Relaxed surfaces of Te4Sr8Y7S12La (R3m)

Miller indices refer to the conventional cell with roughly a = 8.3 Å, c = 41.0 Å. A slab's termination, or an adsorbate's site, needn't be the most stable one. Unless it was free, the lattice is the bulk crystal's, which may come from another functional.

A (10-14) slab (2 La, 24 S, 16 Sr, 8 Te and 14 Y atoms), relaxed in PBEsol with the first 32 atoms held:
64
Lattice="8.239 0 0 0 16.673 0 0 0 24.7851" pbc="T T F"
Y 2.042 10.888 10.724
Y 6.197 10.888 10.724
S 0 0.309 10.847
Te 0 8.649 10.844
S 0 12.732 10.842
S 4.119 0.332 10.917
S 0 4.113 10.949
S 4.119 12.735 10.902
Sr 2.062 14.863 10.869
Sr 6.176 14.863 10.869
Y 2.056 2.213 10.969
Y 6.183 2.213 10.969
Te 4.119 8.64 11.032
S 4.119 4.105 11.105
Sr 2.076 6.197 11.088
Sr 6.163 6.197 11.088
Sr 0 12.815 13.742
Y 4.119 12.942 13.68
Sr 0 0.228 13.803
La 4.119 0.225 13.801
S 2.121 2.307 13.76
S 6.118 2.307 13.76
Te 2.188 10.549 13.778
Te 6.05 10.549 13.778
S 2.104 14.811 13.834
S 6.135 14.811 13.834
Sr 0 4.279 13.88
Y 4.119 4.253 13.905
S 2.167 6.255 14.032
S 6.072 6.255 14.032
Sr 0 8.249 14.042
Y 4.119 8.136 14.097
Te 1.897 6.415 7.661
Te 6.342 6.415 7.661
Sr 4.119 8.708 7.897
S 2.004 10.734 7.907
S 6.235 10.734 7.907
S 1.948 14.957 7.88
S 6.291 14.957 7.88
Y 0 8.89 8.009
Sr 4.119 12.837 8.04
Sr 4.119 0.239 8.072
S 1.928 2.202 8.128
S 6.311 2.202 8.128
La 0 12.821 8.093
Sr 4.119 4.179 8.194
Y 0 0.227 8.268
Y 0 4.08 8.34
Y 2.095 14.965 16.449
Y 6.144 14.965 16.449
Sr 2.062 2.256 16.641
Sr 6.177 2.256 16.641
Y 2.106 6.245 16.615
Y 6.133 6.245 16.615
S 0 0.092 16.755
S 4.119 0.12 16.787
S 4.119 4.356 16.762
S 0 4.407 16.878
S 4.119 8.147 16.895
Sr 2.048 10.263 16.904
Sr 6.191 10.263 16.904
Te 4.119 12.776 16.929
S 0 8.104 16.99
Te 0 12.836 17.166

A (10-14) slab (2 La, 24 S, 16 Sr, 8 Te and 14 Y atoms), relaxed in PBEsol with the first 32 atoms held:
64
Lattice="8.239 0 0 0 16.673 0 0 0 24.8727" pbc="T T F"
Sr 0 12.815 10.838
Y 4.119 12.942 10.776
Sr 0 0.228 10.899
La 4.119 0.225 10.897
S 2.121 2.307 10.856
S 6.118 2.307 10.856
Te 2.188 10.549 10.874
Te 6.05 10.549 10.874
S 2.104 14.811 10.93
S 6.135 14.811 10.93
Sr 0 4.279 10.976
Y 4.119 4.253 11.001
S 2.167 6.255 11.128
S 6.072 6.255 11.128
Sr 0 8.249 11.138
Y 4.119 8.136 11.193
Y 2.078 14.959 13.68
Y 6.161 14.959 13.68
S 4.119 0.13 13.797
Sr 2.057 2.261 13.825
Sr 6.182 2.261 13.825
S 4.119 4.38 13.803
Te 4.119 12.72 13.8
S 0 0.133 13.857
S 0 4.403 13.873
Y 2.064 6.284 13.925
Y 6.175 6.284 13.925
S 4.119 8.184 13.905
Sr 2.043 10.268 14.044
Sr 6.196 10.268 14.044
Te 0 12.711 13.987
S 0 8.176 14.061
Te 0 8.65 7.621
Te 4.119 8.621 7.792
S 0 12.691 7.833
S 0 0.396 7.929
S 4.119 0.383 7.897
S 4.119 12.718 7.937
S 0 4.075 7.99
Y 2.069 10.871 8.023
Y 6.17 10.871 8.023
S 4.119 4.119 8.149
Sr 2.073 14.896 8.061
Sr 6.166 14.896 8.061
Sr 2.064 6.187 8.197
Sr 6.175 6.187 8.197
Y 2.092 2.224 8.276
Y 6.147 2.224 8.276
Y 0 0.322 16.476
La 0 4.317 16.613
Y 0 8.268 16.636
Sr 4.119 0.237 16.682
Sr 4.119 4.299 16.66
S 1.96 2.201 16.809
S 6.279 2.201 16.809
S 1.99 6.354 16.782
S 6.249 6.354 16.782
Sr 4.119 8.313 16.77
Y 0 12.23 16.836
Sr 4.119 12.355 16.946
S 1.909 10.323 17.022
S 6.33 10.323 17.022
Te 1.917 14.667 17.023
Te 6.322 14.667 17.023

A (10-17) slab (3 La, 36 S, 24 Sr, 12 Te and 21 Y atoms), relaxed in PBEsol with the first 52 atoms held:
96
Lattice="8.239 0 0 -4.1195 21.556 0 0 0 31.4006" pbc="T T F"
Sr 4.119 0.089 12.268
Y 4.119 21.551 12.352
S 0 9.044 12.502
S 4.119 9.063 12.559
S -2.167 19.723 12.801
S 2.167 19.723 12.801
Y 2.042 7.237 12.89
Y 6.197 7.237 12.89
Sr 0 17.781 13.192
Y 4.119 17.762 13.223
Te 0 5.115 13.615
S -2.121 15.85 13.612
S 2.121 15.85 13.612
Te 4.119 5.158 13.797
Sr 0 13.861 14.219
La 4.119 13.857 14.218
Sr 2.076 2.822 14.516
Sr 6.163 2.822 14.516
S -2.104 11.858 14.817
S 2.104 11.858 14.817
S 0 0.778 14.949
S 4.119 0.813 15.101
Y 4.119 10.017 15.176
Sr 0 9.912 15.271
Y -2.064 20.511 15.485
Y 2.064 20.511 15.485
Te 2.188 7.741 15.922
Te 6.05 7.741 15.922
S 4.119 18.646 15.884
S 0 18.687 15.946
Sr -2.057 16.613 16.482
Sr 2.057 16.613 16.482
Sr 0 5.6 16.8
Y 4.119 5.506 16.885
S 4.119 14.555 17.035
S 0 14.574 17.092
S 2.167 3.677 17.333
S 6.072 3.677 17.333
Y -2.078 12.748 17.423
Y 2.078 12.748 17.423
Sr 0 1.736 17.724
Y 4.119 1.716 17.755
Te 4.119 10.626 18.147
S -1.999 21.36 18.145
S 1.999 21.36 18.145
Te 0 10.668 18.33
La 0 19.368 18.75
Sr 4.119 19.372 18.751
Sr 2.043 8.333 19.048
Sr 6.196 8.333 19.048
S -2.016 17.369 19.349
S 2.016 17.369 19.349
Y 0 15.774 8.149
S -1.9 14.134 8.295
S 1.9 14.134 8.295
Sr 4.119 12.32 8.668
Y 0 12.241 9.007
S -1.974 10.354 9.079
S 1.974 10.354 9.079
La 0 8.369 9.837
Sr 4.119 8.37 9.773
S 2.006 6.308 10.222
S 6.233 6.308 10.222
S 0 16.738 10.46
S 4.119 16.799 10.682
Sr 4.119 4.364 10.762
Y 0 4.573 10.817
Y -2.152 15.042 10.986
Y 2.152 15.042 10.986
Te 1.898 2.094 11.148
Te 6.341 2.094 11.148
S 4.119 13.139 11.406
S 0 13.139 11.455
Sr -2.074 11.075 11.991
Sr 2.074 11.075 11.991
S 4.119 6.256 19.55
S 0 6.253 19.67
Y 2.104 4.38 19.821
Y 6.135 4.38 19.821
Y 0 15.567 19.804
Sr 4.119 15.458 19.883
S 4.119 2.616 20.468
Te -1.89 13.285 20.483
Te 1.89 13.285 20.483
S 0 2.697 20.564
Sr 2.06 0.588 20.927
Sr 6.179 0.588 20.927
Sr 4.119 11.286 21.382
S 4.119 20.144 21.596
S 0 20.181 21.631
Y -2.015 18.346 21.799
Y 2.015 18.346 21.799
Te 0 16.41 22.873
Te 4.119 16.586 23.108
Sr -2.115 14.137 23.502
Sr 2.115 14.137 23.502
